Relaxed crystal structures

InGa3Se6 (P-3m1), relaxed in r2SCAN+rVV10:
{"group": "P-3m1", "cell": {"a": 3.849, "c": 18.48}, "sites": [["In", "1a", 0, 0, 0], ["Ga", "1b", 0, 0, 0.5], ["Ga", "2d", "1/3", "2/3", 0.2943], ["Se", "2c", 0, 0, 0.2388], ["Se", "2d", "1/3", "2/3", 0.0863], ["Se", "2d", "1/3", "2/3", 0.4244]]}

InGa3Se6 (P1), relaxed in r2SCAN+rVV10:
{"group": "P1", "cell": {"a": 6.826, "b": 6.807, "c": 6.798, "alpha": 99.95, "beta": 99.52, "gamma": 120.16}, "sites": [["In", "1a", 0.583, 0.417, 0], ["Ga", "1a", 0.4028, 0.5856, 0.4963], ["Ga", "1a", 0.2174, 0.7259, -0.0001], ["Ga", "1a", 0.7156, 0.2133, 0.4935], ["Se", "1a", 0.2333, 0.4131, 0.1157], ["Se", "1a", 0.972, 0.8122, 0.1434], ["Se", "1a", 0.6206, 0.0836, 0.1126], ["Se", "1a", 0.4052, 0.2546, 0.592], ["Se", "1a", 0.7714, 0.9482, 0.6369], ["Se", "1a", 0.0914, 0.6109, 0.6145]]}

InGa3Se6 (P31), relaxed in r2SCAN+rVV10:
{"group": "P3_1", "cell": {"a": 6.813, "c": 19.253}, "sites": [["In", "3a", 0.6719, 0.6646, -0.036], ["Ga", "3a", -0.0213, 0.3377, -0.0313], ["Ga", "3a", 0.003, 0.6564, 0.1355], ["Ga", "3a", 0.6451, -0.0298, 0.1382], ["Se", "3a", 0.0282, 0.6758, -0.0762], ["Se", "3a", 0.2954, 0.2895, -0.0696], ["Se", "3a", 0.6265, 0.0109, -0.0704], ["Se", "3a", 0.3285, -0.0144, 0.0971], ["Se", "3a", -0.0066, 0.307, 0.0957], ["Se", "3a", 0.6455, 0.6292, 0.1009]]}

InGa3Se6 (P1), relaxed in r2SCAN+rVV10:
{"group": "P1", "cell": {"a": 6.796, "b": 6.826, "c": 7.518, "alpha": 117.39, "beta": 88.93, "gamma": 120.1}, "sites": [["In", "1a", 0.667, 0.667, 0], ["Ga", "1a", -0.0206, 0.3106, 0.0148], ["Ga", "1a", 0.8146, 0.3019, 0.5142], ["Ga", "1a", 0.1739, -0.0063, 0.5237], ["Se", "1a", 0.4553, 0.2342, 0.3963], ["Se", "1a", 0.1294, 0.5652, 0.3968], ["Se", "1a", 0.7824, 0.8904, 0.4095], ["Se", "1a", 1.0037, 0.5938, 0.8923], ["Se", "1a", 0.2782, 0.2122, 0.9044], ["Se", "1a", 0.6048, 0.9216, 0.8759]]}

InGa3Se6 (P21), relaxed in r2SCAN+rVV10:
{"group": "P2_1", "cell": {"a": 6.834, "b": 18.903, "c": 13.761, "beta": 119.76}, "sites": [["In", "2a", -0.3394, -0.038, -0.1701], ["In", "2a", -0.34, 0.1283, -0.0031], ["In", "2a", 0.0063, 0.2914, 0.1647], ["Ga", "2a", 0.3191, -0.0139, -0.0057], ["Ga", "2a", -0.0345, 0.1509, -0.1866], ["Ga", "2a", -0.3699, 0.3186, -0.176], ["Ga", "2a", 0.336, -0.0141, 0.485], ["Ga", "2a", -0.0015, 0.1544, 0.3379], ["Ga", "2a", -0.3223, 0.3206, 0.348], ["Ga", "2a", -0.3356, -0.017, 0.3364], ["Ga", "2a", -0.3153, 0.1491, 0.5076], ["Ga", "2a", 0.0065, 0.3181, 0.6699], ["Se", "2a", -0.3084, -0.0262, 0.0247], ["Se", "2a", 0.0474, 0.1384, 0.1806], ["Se", "2a", 0.381, 0.3052, 0.1616], ["Se", "2a", 0.03, -0.0619, -0.1768], ["Se", "2a", -0.3745, 0.1077, -0.1973], ["Se", "2a", -0.3821, 0.2757, -0.015], ["Se", "2a", -0.7219, -0.0518, -0.3623], ["Se", "2a", -0.7245, 0.1152, -0.002], ["Se", "2a", 0.0304, 0.2813, 0.364], ["Se", "2a", -0.3419, -0.0621, 0.4932], ["Se", "2a", 0.0025, 0.1051, 0.6645], ["Se", "2a", 0.3176, 0.274, 0.6628], ["Se", "2a", -0.0107, -0.0508, 0.317], ["Se", "2a", -0.3485, 0.1144, 0.3271], ["Se", "2a", -0.3527, 0.279, 0.5064], ["Se", "2a", -0.6829, -0.0519, 0.165], ["Se", "2a", -0.6662, 0.1136, 0.5054], ["Se", "2a", -0.0133, 0.281, 0.8357]]}

InGa3Se6 (P1), relaxed in r2SCAN+rVV10:
{"group": "P1", "cell": {"a": 6.858, "b": 6.825, "c": 6.709, "alpha": 98.55, "beta": 98.33, "gamma": 120.81}, "sites": [["Ga", "1a", 0.585, 0.41, 0], ["Ga", "1a", 0.413, 0.5686, 0.4935], ["In", "1a", 0.2128, 0.7145, -0.0076], ["Ga", "1a", 0.7194, 0.2075, 0.4904], ["Se", "1a", 0.2546, 0.387, 0.1166], ["Se", "1a", 0.9267, 0.7836, 0.1352], ["Se", "1a", 0.6324, 0.107, 0.1099], ["Se", "1a", 0.4208, 0.2512, 0.6178], ["Se", "1a", 0.7701, 0.9361, 0.6313], ["Se", "1a", 0.0915, 0.5958, 0.5844]]}

InGaSe3 (Cc), relaxed in r2SCAN+rVV10:
{"group": "Cc", "cell": {"a": 12.125, "b": 6.993, "c": 7.496, "beta": 123.71}, "sites": [["In", "4a", 0.164, 0.0726, 0], ["Ga", "4a", 0.0234, 0.5742, 0.0876], ["Se", "4a", -0.0138, 0.9124, 0.0456], ["Se", "4a", 0.1651, 0.4556, -0.0211], ["Se", "4a", 0.3303, 0.8809, -0.0505]]}

InGa3Se6 (Pc), relaxed in r2SCAN+rVV10:
{"group": "Pn", "cell": {"a": 11.905, "b": 27.354, "c": 7.439, "beta": 122.18}, "sites": [["In", "2a", 0.164, -0.0446, 0], ["In", "2a", 0.165, 0.2074, 0.0039], ["In", "2a", 0.6614, 0.0829, -0.0033], ["In", "2a", 0.6686, -0.1716, 0.0058], ["Ga", "2a", 0.5218, -0.0454, 0.0871], ["Ga", "2a", 0.5225, 0.2169, 0.0838], ["Ga", "2a", 0.0203, 0.0829, 0.0859], ["Ga", "2a", 0.0274, -0.1758, 0.095], ["Ga", "2a", 0.1827, 0.4552, 0.0792], ["Ga", "2a", 0.1842, -0.2987, 0.0818], ["Ga", "2a", 0.6788, 0.3325, 0.078], ["Ga", "2a", 0.6843, -0.4226, 0.0816], ["Ga", "2a", 0.5224, 0.4629, 0.0911], ["Ga", "2a", 0.5222, -0.2985, 0.0944], ["Ga", "2a", 0.0177, 0.3432, 0.0854], ["Ga", "2a", 0.0239, -0.4149, 0.0916], ["Se", "2a", -0.0119, -0.0894, 0.0468], ["Se", "2a", -0.0182, 0.1689, 0.0457], ["Se", "2a", 0.4842, 0.0408, 0.0482], ["Se", "2a", 0.4869, -0.2126, 0.0462], ["Se", "2a", 0.3286, -0.0954, -0.0528], ["Se", "2a", 0.3385, 0.1618, -0.0445], ["Se", "2a", 0.8293, 0.032, -0.0513], ["Se", "2a", 0.8274, -0.2225, -0.0564], ["Se", "2a", 0.6655, -0.0748, -0.026], ["Se", "2a", 0.6677, 0.18, -0.0177], ["Se", "2a", 0.1646, 0.0531, -0.0257], ["Se", "2a", 0.1644, -0.2124, -0.0235], ["Se", "2a", -0.0281, 0.4218, -0.0571], ["Se", "2a", -0.022, -0.3365, -0.0536], ["Se", "2a", 0.4718, 0.2963, -0.055], ["Se", "2a", 0.4764, -0.459, -0.0577], ["Se", "2a", 0.3212, 0.4149, -0.0308], ["Se", "2a", 0.3155, -0.3423, -0.0341], ["Se", "2a", 0.8222, 0.2928, -0.0263], ["Se", "2a", 0.8209, -0.4622, -0.0321], ["Se", "2a", 0.6577, 0.4193, -0.0215], ["Se", "2a", 0.6564, -0.3359, -0.0274], ["Se", "2a", 0.1582, 0.3048, -0.022], ["Se", "2a", 0.1589, -0.4582, -0.022]]}

InGa3Se6 (Pc), relaxed in r2SCAN+rVV10:
{"group": "Pc", "cell": {"a": 6.75, "b": 11.919, "c": 6.718, "beta": 107.28}, "sites": [["In", "2a", 0.464, 0.2544, -0.008], ["Ga", "2a", 0.9647, 0.7508, -0.0084], ["Ga", "2a", 0.4937, 0.9142, -0.0044], ["Ga", "2a", 0.9977, 0.4202, -0.0005], ["Se", "2a", 0.327, 0.0698, 0.1199], ["Se", "2a", 0.3563, 0.4308, 0.1382], ["Se", "2a", 0.8714, 0.2449, 0.1113], ["Se", "2a", 0.3448, 0.7406, 0.0848], ["Se", "2a", 0.8327, 0.5804, 0.1171], ["Se", "2a", 0.856, 0.9131, 0.129]]}

InGa3Se6 (P1), relaxed in r2SCAN+rVV10:
{"group": "P1", "cell": {"a": 13.693, "b": 6.83, "c": 8.859, "alpha": 120.54, "beta": 48.65, "gamma": 120.67}, "sites": [["In", "1a", 0.1095, 0.717, -0.009], ["In", "1a", 0.6165, 0.2055, 0.4898], ["Ga", "1a", 0.6163, 0.7138, -0.0122], ["Ga", "1a", 0.1164, 0.2133, 0.4883], ["Ga", "1a", 0.2973, 0.4183, -0.0016], ["Ga", "1a", 0.7902, 0.4024, -0.0084], ["Ga", "1a", 0.9651, 0.5854, 0.4985], ["Ga", "1a", 0.4559, 0.5654, 0.491], ["Se", "1a", 0.0724, 0.4009, 0.1223], ["Se", "1a", 0.571, 0.4043, 0.108], ["Se", "1a", 0.4167, 0.7806, 0.1222], ["Se", "1a", 0.888, 0.7695, 0.1435], ["Se", "1a", 0.261, 0.1091, 0.1081], ["Se", "1a", 0.7628, 0.0855, 0.0824], ["Se", "1a", 0.9046, 0.2565, 0.6103], ["Se", "1a", 0.3889, 0.2475, 0.6217], ["Se", "1a", 0.0844, 0.9482, 0.6207], ["Se", "1a", 0.5641, 0.9123, 0.6425], ["Se", "1a", 0.7563, 0.6227, 0.6077], ["Se", "1a", 0.2521, 0.6036, 0.5834]]}

InGa3Se6 (P32), relaxed in r2SCAN+rVV10:
{"group": "P3_2", "cell": {"a": 6.814, "c": 19.184}, "sites": [["In", "3a", 0.1332, 0.5409, -0.003], ["Ga", "3a", 0.4526, 0.23, -0.0056], ["Ga", "3a", 0.4678, 0.5733, 0.1643], ["Ga", "3a", 0.7792, 0.2092, 0.1631], ["Se", "3a", 0.1157, 0.5713, 0.1326], ["Se", "3a", 0.4424, 0.2187, 0.1229], ["Se", "3a", 0.781, 0.8918, 0.1155], ["Se", "3a", 0.4142, 0.4998, 0.2896], ["Se", "3a", 0.7948, 0.2146, 0.2906], ["Se", "3a", 0.0726, 0.8823, 0.2823]]}

InGa3Se6 (P1), relaxed in r2SCAN+rVV10:
{"group": "P1", "cell": {"a": 6.807, "b": 6.85, "c": 7.639, "alpha": 118.25, "beta": 89.51, "gamma": 120.04}, "sites": [["Ga", "1a", 0.667, 0.667, 0.005], ["In", "1a", -0.027, 0.3005, 0.0097], ["Ga", "1a", 0.7977, 0.3039, 0.5061], ["Ga", "1a", 0.1738, 0.0008, 0.5146], ["Se", "1a", 0.4311, 0.1946, 0.3557], ["Se", "1a", 0.128, 0.5773, 0.4145], ["Se", "1a", 0.7776, 0.8894, 0.3897], ["Se", "1a", 0.9726, 0.5963, 0.8857], ["Se", "1a", 0.3088, 0.2269, 0.893], ["Se", "1a", 0.5835, 0.8541, 0.8553]]}

InGa3Se6 (Cmc21), relaxed in r2SCAN+rVV10:
{"group": "Cmc2_1", "cell": {"a": 3.831, "b": 22.853, "c": 11.558}, "sites": [["In", "4a", 0, 0.1856, 0], ["Ga", "4a", 0, 0.1635, 0.5009], ["Ga", "4a", 0, 0.4192, 0.2435], ["Ga", "4a", 0, 0.4205, 0.7487], ["Se", "4a", 0, 0.0736, 0.6086], ["Se", "4a", 0, 0.0849, 0.1174], ["Se", "4a", 0, 0.2512, 0.6119], ["Se", "4a", 0, 0.3263, 0.3383], ["Se", "4a", 0, 0.3313, 0.8696], ["Se", "4a", 0, 0.4985, 0.3715]]}
